Relaxed point defects in Mg2AgGaSe4 (Pmn21)

Each is one defect in a periodic cell, named by the atoms that it adds and removes. Nearby atoms may have rearranged, and its site needn't be the most stable one. Unless it was free, the lattice is the bulk crystal's, which may come from another functional.

One Se vacancy (Ag6Ga6Mg12Se23, charge +2), relaxed in r2SCAN:
47
Lattice="0 7.1126 -6.8223 8.461 0 -6.8223 -8.461 -7.1126 -6.8223" pbc="T T T"
Se 0.053 -1.344 -18.069
Ag -0.568 0.866 -16.907
Se 4.273 1.319 -14.621
Se -1.957 -2.359 -14.539
Se 2.044 -2.255 -14.495
Se -0.002 1.046 -14.4
Se 6.458 4.756 -14.394
Se -0.069 -6.073 -14.286
Ag -4.215 -1.215 -13.785
Mg -2.179 -4.777 -13.724
Ga 0.001 -1.269 -13.701
Mg -2.115 2.303 -13.66
Mg 2.085 2.326 -13.696
Se -0.027 -1.471 -11.293
Se -2.354 -4.744 -11.161
Se -4.116 -1.04 -11.087
Se 2.238 2.282 -11.121
Se -2.119 2.401 -11.053
Se 6.25 2.378 -11.058
Se 4.269 -1.021 -10.953
Se 4.197 6.03 -10.981
Ga 4.273 1.307 -10.263
Mg 6.344 4.82 -10.278
Ga -4.216 -5.923 -10.227
Mg -2.102 -2.417 -10.173
Mg -6.256 -2.167 -10.225
Ag 0.062 0.963 -10.215
Mg 2.122 4.711 -10.212
Ga -3.636 0.975 -10.032
Mg 2.029 -1.344 -9.897
Mg -6.509 -4.757 -8.058
Se -4.242 -5.815 -7.818
Se 4.142 1.35 -7.845
Se -1.984 -2.372 -7.617
Se 1.973 -2.34 -7.602
Se 0.03 1 -7.556
Se 1.976 4.725 -7.63
Ag -4.171 -1.155 -6.753
Ag 4.226 -1.089 -6.801
Mg -2.038 2.328 -6.782
Ga 0.011 5.839 -6.831
Ga -0.014 -1.283 -6.736
Mg 2.063 2.324 -6.712
Se -0.001 -1.345 -4.344
Se 2.205 2.378 -4.06
Mg -2.124 -2.274 -3.284
Ag -0.099 1.078 -3.292

One Se vacancy (Ag6Ga6Mg12Se23, charge -2), loosely relaxed in r2SCAN:
47
Lattice="0 7.1126 -6.8223 8.461 0 -6.8223 -8.461 -7.1126 -6.8223" pbc="T T T"
Se 0.022 -1.302 -18.082
Ag 0.001 1.23 -17.014
Se 2.141 -2.37 -14.676
Se 4.19 1.373 -14.673
Se -1.968 -2.361 -14.553
Se 6.475 4.781 -14.5
Se 0.031 -6.016 -14.361
Se 0.028 0.999 -14.371
Mg -2.108 -4.697 -13.662
Ag -4.179 -1.225 -13.695
Mg -2.018 2.284 -13.636
Mg 2.033 2.321 -13.636
Ga 0.154 -1.414 -13.207
Se -2.205 -4.559 -11.061
Se 2.227 -4.576 -11.094
Se 6.167 2.328 -11.122
Se -4.144 -0.964 -11.028
Se -2.128 2.231 -11.019
Se 2.112 2.211 -11.018
Se 4.25 6.106 -10.976
Se 4.105 -1.118 -10.909
Ag -0.062 0.071 -10.424
Mg -6.229 -2.305 -10.338
Ga 4.183 1.212 -10.27
Ga -4.264 1.341 -10.286
Mg 2.142 4.722 -10.275
Ga -4.154 -5.771 -10.243
Mg 1.671 -2.039 -10.235
Mg 6.342 4.771 -10.233
Mg -1.831 -1.987 -10.127
Se -4.184 -5.813 -7.831
Se 4.238 1.332 -7.843
Se 1.975 4.764 -7.687
Se 1.973 -2.338 -7.616
Se 0.006 1.06 -7.575
Se -2.009 -2.349 -7.536
Mg -6.281 -4.68 -6.88
Mg -2.102 2.321 -6.875
Ga -0.007 -1.23 -6.791
Ag -4.279 -1.122 -6.762
Ag 4.213 -1.134 -6.805
Mg 2.097 2.315 -6.848
Ga 0.005 5.889 -6.844
Se -0.009 -1.323 -4.363
Se 2.271 2.332 -4.281
Mg -2.167 -2.4 -3.458
Ag -0.027 1.176 -3.376

One Se vacancy (Ag6Ga6Mg12Se23, charge +1, atomic moments summing to 0.5 μB), relaxed in r2SCAN:
47
Lattice="0 7.1126 -6.8223 8.461 0 -6.8223 -8.461 -7.1126 -6.8223" pbc="T T T"
Se 0.038 -1.38 -18.088
Ag -0.513 0.847 -16.907
Se 4.238 1.318 -14.671
Se -1.962 -2.349 -14.533
Se 2.048 -2.269 -14.535
Se 0.015 1.05 -14.382
Se 6.46 4.75 -14.448
Se -0.041 -6.064 -14.234
Mg -2.15 -4.75 -13.669
Ga 0.022 -1.271 -13.716
Ag -4.218 -1.21 -13.665
Mg 2.15 2.287 -13.652
Mg -2.084 2.329 -13.58
Se 0.008 -1.546 -11.307
Se -2.301 -4.696 -11.105
Se 2.243 2.267 -11.068
Se 6.253 2.352 -11.101
Se -4.148 -1.007 -11.036
Se -2.103 2.302 -11.021
Se 4.232 6.03 -10.98
Se 4.285 -1.047 -10.948
Mg -6.23 -2.186 -10.28
Ga -4.259 1.349 -10.316
Ga 4.291 1.281 -10.251
Mg 6.349 4.774 -10.272
Ga -4.159 -5.916 -10.22
Ag 0.057 0.88 -10.211
Mg 2.134 4.717 -10.229
Mg -2.146 -2.292 -10.149
Mg 2.056 -1.452 -9.896
Mg -6.465 -4.774 -8.053
Se -4.197 -5.826 -7.815
Se 4.187 1.357 -7.824
Se -1.972 -2.355 -7.589
Se 1.97 -2.348 -7.558
Se 0.042 1.018 -7.55
Se 1.988 4.729 -7.649
Mg -2.103 2.298 -6.862
Ga 0.004 5.816 -6.856
Ag -4.182 -1.103 -6.773
Ag 4.241 -1.102 -6.808
Ga -0.011 -1.253 -6.714
Mg 2.083 2.328 -6.725
Se 0.014 -1.303 -4.319
Se 2.234 2.346 -4.063
Mg -2.094 -2.39 -3.369
Ag -0.095 1.122 -3.23

One Se vacancy (Ag6Ga6Mg12Se23, charge -1, atomic moments summing to 0.5 μB), loosely relaxed in r2SCAN:
47
Lattice="0 7.1126 -6.8223 8.461 0 -6.8223 -8.461 -7.1126 -6.8223" pbc="T T T"
Se 0.021 -1.325 -18.067
Ag -0.01 1.196 -17.131
Se 4.226 1.37 -14.658
Se 1.959 -2.285 -14.455
Se 0.023 1.153 -14.478
Se 6.49 4.76 -14.496
Se 0.019 -6.03 -14.352
Se -1.921 -2.288 -14.42
Mg -2.076 2.33 -13.651
Mg -2.096 -4.703 -13.641
Ag -4.214 -1.184 -13.645
Mg 2.093 2.36 -13.639
Ga 0.037 -1.072 -13.296
Se -2.242 -4.616 -11.057
Se 2.256 -4.62 -11.061
Se 6.191 2.365 -11.095
Se -4.204 -1.012 -10.964
Se -2.098 2.163 -11.048
Se 2.128 2.167 -11.04
Se 4.188 -1.123 -10.914
Se 4.25 6.077 -10.948
Ag -0.019 -0.102 -10.788
Ga 4.218 1.213 -10.266
Ga -4.225 1.304 -10.26
Mg 2.126 4.689 -10.281
Ga -4.214 -5.808 -10.231
Mg -6.303 -2.303 -10.184
Mg -1.932 -2.119 -10.178
Mg 1.867 -2.136 -10.199
Mg 6.361 4.802 -10.156
Se -4.239 -5.775 -7.815
Se 4.248 1.37 -7.839
Se 0.016 1.017 -7.726
Se 1.983 4.761 -7.688
Se -2.007 -2.324 -7.589
Se 2.006 -2.302 -7.606
Mg -2.048 2.3 -6.865
Mg 2.07 2.305 -6.857
Mg -6.339 -4.693 -6.824
Ga -0.001 -1.219 -6.814
Ag -4.274 -1.118 -6.772
Ag 4.275 -1.094 -6.792
Ga 0.01 5.87 -6.842
Se -0.001 -1.322 -4.392
Se 2.243 2.359 -4.255
Mg -2.113 -2.45 -3.449
Ag -0.032 1.168 -3.371

One Mg vacancy (Ag6Ga6Mg11Se24, charge -2), relaxed in r2SCAN:
47
Lattice="0 7.1126 -6.8223 8.461 0 -6.8223 -8.461 -7.1126 -6.8223" pbc="T T T"
Se 0 -1.369 -18.057
Ag 0.09 1.166 -17.056
Se 4.236 1.32 -14.625
Se 1.919 -2.468 -14.453
Se -2.016 -2.333 -14.453
Se 6.489 4.759 -14.492
Se -0.019 1.083 -14.374
Se 0.164 -6.009 -14.279
Mg -1.983 -4.817 -13.683
Ga 0.053 -1.26 -13.709
Ag -4.218 -0.948 -13.67
Mg -2.208 2.274 -13.695
Mg 2.095 2.336 -13.672
Se 0.007 -1.334 -11.251
Se 2.281 -4.808 -11.18
Se -2.221 -4.783 -11.093
Se -2.26 2.335 -11.086
Se 2.244 2.344 -11.073
Se 6.238 2.329 -11.067
Se -4.239 -1.07 -10.964
Se 4.218 -1.065 -10.978
Se 4.245 6.053 -10.965
Mg 2.113 -2.45 -10.3
Mg -2.128 -2.348 -10.26
Ga 4.233 1.24 -10.251
Ga -4.198 -5.848 -10.16
Mg -6.34 -2.357 -10.158
Ag -0.047 1.124 -10.224
Ga -4.304 1.265 -10.242
Mg 2.138 4.793 -10.219
Mg 6.343 4.777 -10.202
Se -4.392 -5.633 -7.829
Se 4.256 1.358 -7.837
Se -2 -2.347 -7.658
Se 1.99 -2.331 -7.687
Se 1.988 4.783 -7.658
Se 0.028 1.06 -7.554
Ag -4.376 -1.211 -6.862
Ga -0.011 -1.266 -6.846
Ag 4.247 -1.122 -6.805
Mg -2.093 2.334 -6.824
Mg 2.134 2.365 -6.805
Ga 0.003 5.953 -6.845
Se 0.001 -1.332 -4.422
Se 2.259 2.318 -4.261
Mg -2.136 -2.354 -3.428
Ag 0.006 1.11 -3.227

One Mg vacancy (Ag6Ga6Mg11Se24, charge -1, atomic moments summing to 0.7 μB), relaxed in r2SCAN:
47
Lattice="0 7.1126 -6.8223 8.461 0 -6.8223 -8.461 -7.1126 -6.8223" pbc="T T T"
Se 0.006 -1.344 -18.06
Ag 0.067 1.175 -17.057
Se 4.229 1.32 -14.641
Se 2.015 -2.376 -14.465
Se -2.012 -2.327 -14.46
Se 6.488 4.764 -14.481
Se -0.013 1.042 -14.387
Se 0.136 -5.988 -14.306
Mg -2.021 -4.82 -13.668
Ga 0.035 -1.291 -13.67
Ag -4.233 -0.971 -13.662
Mg -2.202 2.266 -13.689
Mg 2.082 2.326 -13.652
Se 2.256 -4.809 -11.183
Se 0.015 -1.343 -11.241
Se -2.228 -4.78 -11.08
Se -2.266 2.33 -11.086
Se 2.242 2.337 -11.065
Se 6.236 2.329 -11.059
Se -4.237 -1.07 -10.974
Se 4.222 -1.069 -10.973
Se 4.245 6.052 -10.961
Mg 2.122 -2.444 -10.275
Ga -4.306 1.266 -10.266
Ga -4.207 -5.858 -10.181
Mg -6.339 -2.375 -10.22
Mg -2.123 -2.346 -10.249
Ag -0.043 1.128 -10.224
Ga 4.232 1.238 -10.244
Mg 2.137 4.786 -10.223
Mg 6.347 4.779 -10.221
Se -4.415 -5.65 -7.829
Se 4.245 1.349 -7.833
Se -1.994 -2.353 -7.652
Se 1.991 -2.347 -7.673
Se 1.986 4.799 -7.658
Se 0.024 1.053 -7.558
Ga 0.003 -1.263 -6.832
Ag -4.296 -1.146 -6.841
Ag 4.24 -1.128 -6.801
Mg -2.083 2.33 -6.814
Mg 2.125 2.364 -6.819
Ga 0.001 5.963 -6.846
Se 0 -1.338 -4.414
Se 2.248 2.307 -4.265
Mg -2.134 -2.356 -3.418
Ag 0.006 1.108 -3.259

One Ga vacancy (Ag6Ga5Mg12Se24, charge -3), relaxed in r2SCAN:
47
Lattice="0 7.1126 -6.8223 8.461 0 -6.8223 -8.461 -7.1126 -6.8223" pbc="T T T"
Se 0.008 -1.337 -18.041
Ag -0.031 1.207 -16.876
Se 4.209 1.362 -14.666
Se -1.896 -2.344 -14.502
Se 1.913 -2.325 -14.51
Se 6.496 4.778 -14.501
Se 0.02 -6.03 -14.34
Se 0.014 1.051 -14.309
Mg -2.117 -4.646 -13.698
Ag -4.095 -1.3 -13.691
Mg -1.997 2.32 -13.718
Mg 1.999 2.333 -13.712
Se -0.005 -1.418 -11.301
Se 2.261 -4.779 -11.098
Se -2.268 -4.747 -11.091
Se 2.224 2.335 -11.07
Se 6.196 2.338 -11.113
Se -2.229 2.353 -11.081
Se -4.203 -1.062 -10.991
Se 4.204 -1.069 -10.97
Se 4.242 6.056 -10.962
Ga -4.232 1.247 -10.273
Ga 4.206 1.237 -10.263
Ga -4.208 -5.845 -10.211
Mg -2.024 -2.276 -10.21
Mg 2.002 -2.317 -10.243
Ag -0.048 0.91 -10.233
Mg 2.147 4.763 -10.233
Mg -6.283 -2.329 -10.127
Mg 6.336 4.757 -10.117
Se -4.207 -5.833 -7.808
Se 4.227 1.319 -7.839
Se 1.972 4.788 -7.66
Se -2.019 -2.289 -7.602
Se 2.027 -2.294 -7.638
Se 0.023 1.086 -7.54
Mg -6.284 -4.634 -6.892
Ag -4.386 -1.218 -6.873
Ga 0.006 -1.248 -6.85
Mg -2.122 2.335 -6.862
Ag 4.271 -1.13 -6.777
Mg 2.132 2.361 -6.815
Ga 0.005 5.9 -6.781
Se 0.012 -1.332 -4.41
Se 2.247 2.328 -4.248
Mg -2.149 -2.339 -3.444
Ag -0.032 1.143 -3.342

One Ga vacancy (Ag6Ga5Mg12Se24, charge -2, atomic moments summing to 0.7 μB), relaxed in r2SCAN:
47
Lattice="0 7.1126 -6.8223 8.461 0 -6.8223 -8.461 -7.1126 -6.8223" pbc="T T T"
Se -0.001 -1.335 -18.06
Ag -0.04 1.17 -16.954
Se 4.223 1.345 -14.654
Se -1.859 -2.306 -14.508
Se 1.963 -2.326 -14.518
Se 6.492 4.779 -14.495
Se -0.005 -6.03 -14.351
Se 0.057 1.055 -14.379
Mg -2.128 -4.631 -13.696
Ag -4.082 -1.254 -13.68
Mg -2.009 2.252 -13.669
Mg 2.046 2.341 -13.676
Se -0.009 -1.395 -11.362
Se 2.252 -4.758 -11.061
Se -2.264 -4.738 -11.084
Se -2.224 2.336 -11.067
Se 2.219 2.331 -11.059
Se 6.198 2.343 -11.103
Se -4.211 -1.057 -10.985
Se 4.201 -1.064 -10.966
Se 4.24 6.062 -10.958
Ga 4.21 1.245 -10.255
Ga -4.233 1.25 -10.26
Ga -4.211 -5.844 -10.219
Mg -6.311 -2.323 -10.188
Mg -2.015 -2.266 -10.221
Mg 1.992 -2.271 -10.234
Ag -0.039 0.899 -10.217
Mg 2.145 4.766 -10.233
Mg 6.334 4.759 -10.139
Se -4.234 -5.805 -7.802
Se 4.227 1.329 -7.833
Se 1.994 4.788 -7.655
Se -2.013 -2.361 -7.608
Se 2.006 -2.298 -7.635
Se 0.011 1.062 -7.541
Ag -4.325 -1.194 -6.856
Mg -2.109 2.339 -6.85
Mg -6.355 -4.679 -6.836
Ga -0.012 -1.26 -6.825
Ag 4.254 -1.125 -6.782
Mg 2.118 2.347 -6.819
Ga 0.011 5.891 -6.807
Se 0.001 -1.337 -4.396
Se 2.246 2.331 -4.245
Mg -2.155 -2.343 -3.433
Ag -0.033 1.145 -3.358

One interstitial Se atom (Ag6Ga6Mg12Se25, charge -2), loosely relaxed in r2SCAN:
49
Lattice="0 7.1126 -6.8223 8.461 0 -6.8223 -8.461 -7.1126 -6.8223" pbc="T T T"
Se 0.004 -1.306 -18.098
Se 2.534 2.147 -17.746
Ag -0.077 1.22 -17.081
Se -2.034 -2.274 -14.562
Se 4.351 1.238 -14.589
Se 2.058 -2.275 -14.546
Se 6.428 4.719 -14.473
Se 0.005 0.986 -14.435
Mg 2.113 2.276 -13.821
Mg -2.094 2.266 -13.739
Mg -1.953 -4.716 -13.557
Ag -4.241 -1.145 -13.567
Ga 0.018 -1.394 -13.433
Se -0.014 -3.647 -12.114
Se 2.362 2.424 -11.207
Se 0.053 -0.625 -11.062
Se -2.166 2.414 -11.132
Se -2.591 -4.919 -10.993
Se 6.194 2.402 -11.047
Se 4.083 6.042 -10.972
Se -4.014 -1.201 -10.928
Se 4.151 -1.074 -10.942
Mg -1.757 -2.452 -10.465
Mg 1.855 -2.423 -10.49
Mg -6.27 -2.268 -10.264
Mg 6.281 4.885 -10.268
Ga -3.972 1.104 -10.189
Ga 4.22 1.245 -10.247
Mg 2.063 4.735 -10.206
Ga -4.504 -5.906 -10.107
Ag 0.117 1.741 -9.987
Se -1.928 -2.415 -7.812
Se 1.991 -2.38 -7.826
Se 4.305 1.357 -7.826
Se -4.394 -5.781 -7.701
Se 1.984 4.703 -7.642
Se 0.064 1.043 -7.448
Ga 0.02 -1.35 -6.921
Ga -0.022 5.818 -6.866
Ag -4.122 -1.261 -6.77
Ag 4.147 -1.121 -6.819
Mg -2.057 2.308 -6.769
Mg 2.186 2.289 -6.758
Mg -6.529 -4.715 -6.67
Se -0.041 -1.444 -4.495
Se 2.053 2.364 -4.2
Ag -0.134 1.002 -3.522
Mg -2.205 -2.324 -3.413
Se -0.003 0.917 -0.907

One interstitial Se atom (Ag6Ga6Mg12Se25, charge -1, atomic moments summing to 0.7 μB), relaxed in r2SCAN:
49
Lattice="0 7.1126 -6.8223 8.461 0 -6.8223 -8.461 -7.1126 -6.8223" pbc="T T T"
Se 0.003 -1.319 -18.076
Se 2.615 2.174 -17.748
Ag -0.019 1.232 -17.213
Se 0.012 1.148 -14.557
Se 2.003 -2.259 -14.512
Se -1.995 -2.25 -14.519
Se 6.436 4.736 -14.469
Se -0.005 -6.127 -14.448
Mg -2.15 2.294 -13.759
Mg 2.177 2.328 -13.841
Ga 0.011 -1.126 -13.694
Ag -4.264 -1.127 -13.588
Mg -1.969 -4.676 -13.505
Se 0 -3.647 -11.836
Se 0.01 -0.73 -11.277
Se 2.367 2.358 -11.22
Se -2.126 2.329 -11.143
Se -2.628 -4.958 -10.99
Se 6.225 2.38 -11.043
Se 4.083 5.987 -10.961
Se -4.073 -1.234 -10.94
Se 4.182 -1.089 -10.929
Mg -1.879 -2.49 -10.411
Mg 1.937 -2.396 -10.443
Mg -6.304 -2.33 -10.247
Ga -3.941 1.049 -10.185
Ga 4.257 1.233 -10.237
Mg 2.05 4.686 -10.219
Mg 6.288 4.848 -10.25
Ga -4.542 -5.971 -10.115
Ag 0.149 1.607 -10.057
Se -1.951 -2.385 -7.788
Se 1.998 -2.333 -7.813
Se -4.085 1.23 -7.775
Se 4.315 1.396 -7.823
Se -4.426 -5.766 -7.714
Se 1.967 4.713 -7.649
Se 0.064 1.029 -7.5
Ga 0.015 -1.337 -6.899
Ag 4.174 -1.077 -6.809
Mg -2.035 2.318 -6.771
Mg 2.171 2.289 -6.764
Ga -0.022 5.837 -6.847
Ag -4.157 -1.24 -6.747
Mg -6.527 -4.675 -6.62
Se -0.05 -1.449 -4.478
Se 2.029 2.318 -4.199
Mg -2.193 -2.385 -3.409
Ag -0.14 0.971 -3.42

One interstitial Ag atom (Ag7Ga6Mg12Se24, charge +1), loosely relaxed in r2SCAN:
49
Lattice="0 7.1126 -6.8223 8.461 0 -6.8223 -8.461 -7.1126 -6.8223" pbc="T T T"
Se 0.025 -1.371 -18.061
Ag -0.139 1.068 -17.066
Se 4.242 1.354 -14.665
Se -1.976 -2.352 -14.478
Se 2.01 -2.419 -14.475
Se 6.46 4.722 -14.451
Se -0.086 -6.128 -14.415
Se 0.129 0.982 -14.434
Mg -2.141 -4.788 -13.661
Ga 0.027 -1.307 -13.657
Ag -4.217 -1.111 -13.652
Mg -1.956 2.212 -13.732
Mg 2.136 2.349 -13.624
Se 0.005 -1.358 -11.246
Se -2.272 -4.753 -11.09
Se 2.238 -4.809 -11.079
Se -2.233 2.309 -11.102
Se 2.243 2.344 -11.063
Se 6.209 2.348 -11.066
Se -4.228 -1.101 -10.984
Se 4.235 -1.058 -10.929
Se 4.243 6.051 -10.95
Ga -4.244 -5.869 -10.258
Mg -6.325 -2.388 -10.242
Mg -2.121 -2.343 -10.225
Mg 2.107 -2.33 -10.193
Ag 0.072 1.066 -10.18
Ga -4.227 1.168 -10.238
Ga 4.226 1.289 -10.224
Mg 2.14 4.783 -10.219
Mg 6.347 4.78 -10.229
Se -4.222 -5.744 -7.823
Se 4.199 1.311 -7.824
Se 1.998 4.772 -7.651
Se -1.969 -2.398 -7.642
Se 1.991 -2.347 -7.644
Se 0.004 1.032 -7.553
Mg -6.476 -4.912 -6.896
Ga 0.007 -1.265 -6.812
Ag -4.217 -1.053 -6.847
Ag 4.238 -1.144 -6.775
Mg -2.083 2.305 -6.802
Mg 2.096 2.333 -6.816
Ga -0.01 5.808 -6.825
Ag -4.237 -3.505 -5.65
Se 0.002 -1.376 -4.41
Se 2.214 2.293 -4.238
Mg -2.101 -2.341 -3.36
Ag -0.057 1.091 -3.422

One interstitial Mg atom (Ag6Ga6Mg13Se24, charge +2), relaxed in r2SCAN:
49
Lattice="0 7.1126 -6.8223 8.461 0 -6.8223 -8.461 -7.1126 -6.8223" pbc="T T T"
Se 0.043 -1.37 -18.039
Ag -0.091 1.102 -17.147
Se 4.249 1.435 -14.724
Se -1.936 -2.372 -14.459
Se 0.243 0.909 -14.508
Se 2.086 -2.476 -14.412
Se 6.443 4.701 -14.402
Mg -1.824 2.123 -13.833
Ag -4.189 -1.137 -13.659
Mg -2.191 -4.805 -13.637
Ga 0.063 -1.343 -13.621
Mg 2.15 2.348 -13.594
Se 2.329 -4.7 -11.217
Se -0.02 -1.3 -11.217
Se -2.317 2.415 -11.232
Se -2.263 -4.729 -11.056
Se -4.232 -1.077 -10.989
Se 4.231 -1.133 -10.98
Se 2.234 2.329 -11.042
Se 6.188 2.328 -11.045
Se 4.259 6.067 -10.889
Ga -4.227 1.191 -10.286
Ga -4.234 -5.848 -10.229
Mg -6.307 -2.382 -10.219
Mg -2.141 -2.318 -10.201
Ag -0.005 1.149 -10.191
Ga 4.212 1.263 -10.216
Mg 2.158 4.777 -10.191
Mg 6.364 4.771 -10.212
Mg 2.058 -2.292 -10.149
Se -4.201 -5.702 -7.755
Se 4.17 1.249 -7.821
Se -2.032 -2.436 -7.586
Se 1.951 -2.36 -7.619
Se 8.282 0.928 -7.612
Se -0.024 1.009 -7.56
Se 2.008 4.757 -7.624
Mg -6.567 -5.017 -6.998
Ag -4.22 -0.922 -6.872
Ga -0.02 -1.272 -6.775
Mg -2.079 2.288 -6.773
Mg 2.079 2.305 -6.802
Ga -0.011 5.771 -6.805
Ag 4.21 -1.181 -6.713
Mg -4.224 -3.427 -5.819
Se 0.016 -1.382 -4.385
Se 2.219 2.297 -4.206
Ag -0.058 1.093 -3.438
Mg -2.069 -2.311 -3.291

One interstitial Ga atom (Ag6Ga7Mg12Se24, charge +3), loosely relaxed in r2SCAN:
49
Lattice="0 7.1126 -6.8223 8.461 0 -6.8223 -8.461 -7.1126 -6.8223" pbc="T T T"
Se 0.064 -1.319 -18.007
Ag -0.413 1.011 -16.998
Se 4.251 1.175 -14.596
Se -1.979 -2.344 -14.473
Se 0.186 0.984 -14.457
Se -0.141 -6.156 -14.374
Se 1.984 -2.443 -14.436
Se 6.438 4.708 -14.33
Mg -1.907 2.191 -13.819
Mg -2.17 -4.778 -13.655
Ga -0.003 -1.285 -13.655
Ag -4.207 -1.094 -13.698
Mg 2.172 2.341 -13.609
Se 2.383 -4.604 -11.176
Se -0.067 -1.265 -11.244
Se -2.367 2.518 -11.177
Se -2.327 -4.661 -11.089
Se 2.249 2.422 -11.06
Se -4.237 -1.041 -11.021
Se 6.253 2.356 -11.023
Se 4.212 -1.095 -10.857
Se 4.263 6.1 -10.9
Ga -4.255 -5.823 -10.229
Mg -6.298 -2.364 -10.226
Mg -2.161 -2.28 -10.198
Ga -4.222 1.154 -10.174
Ga 4.232 1.475 -10.182
Mg 6.373 4.819 -10.221
Mg 2.162 4.864 -10.153
Mg 1.97 -2.182 -10.075
Ag 0.315 0.995 -10.052
Se -4.208 -5.692 -7.779
Se 4.176 1.273 -7.821
Se -1.938 -2.401 -7.604
Se 1.983 -2.349 -7.577
Se 2.002 4.779 -7.602
Se -0.006 1.043 -7.503
Mg -6.512 -4.962 -6.997
Ag -4.223 -1.296 -6.835
Mg -2.103 2.281 -6.751
Mg 2.095 2.345 -6.774
Ga -0.001 5.799 -6.764
Ga 0.023 -1.235 -6.739
Ag 4.215 -1.146 -6.703
Ga -4.226 -3.317 -5.34
Se 0.017 -1.346 -4.358
Se 2.2 2.32 -4.195
Ag -0.013 1.101 -3.357
Mg -2.028 -2.186 -3.179

One interstitial Ga atom (Ag6Ga7Mg12Se24, charge +1), relaxed in r2SCAN:
49
Lattice="0 7.1126 -6.8223 8.461 0 -6.8223 -8.461 -7.1126 -6.8223" pbc="T T T"
Se 0.006 -1.374 -18.095
Ag -0.091 1.062 -17.084
Se 4.249 1.47 -14.73
Se 1.969 -2.366 -14.511
Se -1.992 -2.341 -14.489
Se 6.464 4.747 -14.484
Se -0.078 -6.094 -14.435
Se 0.115 1.013 -14.444
Mg -1.971 2.247 -13.77
Ga -0.011 -1.272 -13.666
Mg -2.131 -4.771 -13.647
Ag -4.244 -1.16 -13.64
Mg 2.129 2.362 -13.627
Se 0.004 -1.343 -11.26
Se -2.252 -4.753 -11.077
Se 2.202 -4.819 -11.114
Se -2.197 2.31 -11.127
Se 2.226 2.331 -11.065
Se 6.209 2.36 -11.08
Se -4.226 -1.075 -10.984
Se 4.237 -1.042 -10.964
Se 4.24 6.05 -10.999
Ga -4.232 -5.88 -10.277
Mg -6.334 -2.349 -10.271
Ga -4.229 1.217 -10.299
Mg -2.121 -2.328 -10.245
Mg 2.093 -2.344 -10.219
Ag 0.024 1.086 -10.178
Ga 4.227 1.314 -10.217
Mg 2.149 4.778 -10.241
Mg 6.337 4.791 -10.242
Se -4.213 -5.809 -7.85
Se 4.205 1.337 -7.818
Se -1.959 -2.333 -7.663
Se 1.993 -2.339 -7.671
Se 1.979 4.778 -7.675
Se 0.023 1.058 -7.55
Mg -6.451 -4.89 -6.939
Ag -4.267 -0.889 -6.883
Ga -0.016 5.842 -6.856
Ga 0.034 -1.238 -6.825
Ag 4.239 -1.141 -6.827
Mg -2.065 2.332 -6.816
Mg 2.103 2.358 -6.804
Ga -4.225 -3.337 -5.82
Se 0.023 -1.353 -4.425
Se 2.232 2.319 -4.231
Mg -2.075 -2.338 -3.388
Ag -0.044 1.117 -3.444

Se in place of one Ag atom (Ag5Ga6Mg12Se25, charge +3), loosely relaxed in r2SCAN:
48
Lattice="0 7.1126 -6.8223 8.461 0 -6.8223 -8.461 -7.1126 -6.8223" pbc="T T T"
Se 0.001 -1.248 -17.983
Se 2.266 2.291 -17.834
Se -0.036 1.127 -17.07
Se 4.259 1.31 -14.613
Se 0.027 1.014 -14.509
Se 0.026 -6.023 -14.393
Se -2.035 -2.37 -14.448
Se 2.065 -2.343 -14.435
Se 6.457 4.789 -14.391
Mg -2.125 -4.838 -13.742
Ga 0.006 -1.436 -13.694
Mg -2.159 2.406 -13.651
Mg 2.21 2.434 -13.653
Ag -4.269 -1.138 -13.627
Se 0.01 -1.274 -11.315
Se -2.297 -4.815 -11.054
Se 2.228 2.321 -11.102
Se -2.281 2.386 -11.083
Se 6.229 2.362 -11.067
Se -4.195 -1.077 -10.99
Se 4.26 -1.064 -10.972
Se 4.176 6.038 -11.003
Ga 4.226 1.24 -10.271
Ga -4.354 -5.968 -10.167
Mg -6.227 -2.351 -10.153
Mg -2.071 -2.256 -10.216
Mg 2.127 -2.216 -10.225
Ga -4.109 1.153 -10.152
Ag -0.036 1.192 -10.249
Mg 2.091 4.744 -10.222
Mg 6.205 4.747 -10.178
Se 4.193 1.355 -7.862
Se -4.227 -5.806 -7.794
Se -1.951 -2.338 -7.679
Se 1.977 -2.309 -7.686
Se 0.007 1.044 -7.603
Se 1.984 4.769 -7.615
Ga 0.004 5.903 -6.963
Mg -6.346 -4.793 -6.85
Ga 0.01 -1.23 -6.808
Ag -4.137 -1.135 -6.766
Ag 4.196 -1.087 -6.845
Mg -2.056 2.319 -6.806
Mg 2.078 2.304 -6.84
Se 0 -1.334 -4.404
Se 2.258 2.372 -4.249
Ag -0.021 1.127 -3.432
Mg -2.114 -2.293 -3.344

Se in place of one Ag atom (Ag5Ga6Mg12Se25, charge +1), loosely relaxed in r2SCAN:
48
Lattice="0 7.1126 -6.8223 8.461 0 -6.8223 -8.461 -7.1126 -6.8223" pbc="T T T"
Se 0.018 -1.422 -18.096
Se 2.313 2.292 -17.826
Se -0.787 0.702 -16.827
Se 4.313 1.335 -14.663
Se 2.016 -2.318 -14.462
Se 6.496 4.799 -14.481
Se 0.079 -6.012 -14.363
Se -2.01 -2.357 -14.427
Se 0.002 1.029 -14.365
Mg -2.082 -4.828 -13.761
Mg 2.211 2.383 -13.734
Ga -0.001 -1.342 -13.62
Ag -4.255 -1.105 -13.602
Mg -2.146 2.36 -13.616
Se 0.077 -1.383 -11.234
Se -2.405 -4.783 -11.093
Se 2.244 2.307 -11.149
Se -2.132 2.357 -11.069
Se 6.199 2.431 -11.052
Se -4.137 -1.044 -10.966
Se 4.289 -1.046 -10.987
Se 4.166 6.071 -11.005
Mg 2.234 -2.382 -10.257
Ga -4.135 1.291 -10.258
Ga 4.236 1.259 -10.287
Mg 2.105 4.724 -10.275
Ga -4.416 -5.895 -10.22
Mg -6.22 -2.275 -10.185
Mg -2.051 -2.276 -10.188
Ag 0.048 1.085 -10.224
Mg 6.264 4.866 -10.169
Se 4.211 1.361 -7.867
Se -4.246 -5.773 -7.831
Se 2.013 -2.307 -7.686
Se 2.013 4.782 -7.684
Se -1.943 -2.355 -7.646
Se 0.023 1.061 -7.577
Ga 0.032 5.901 -6.941
Ga 0.037 -1.232 -6.826
Ag -4.181 -1.118 -6.807
Ag 4.249 -1.097 -6.845
Mg 2.099 2.343 -6.838
Mg -2.053 2.357 -6.8
Mg -6.291 -4.736 -6.715
Se 0.03 -1.283 -4.417
Se 2.165 2.418 -4.253
Mg -2.079 -2.315 -3.424
Ag -0.081 1.17 -3.386
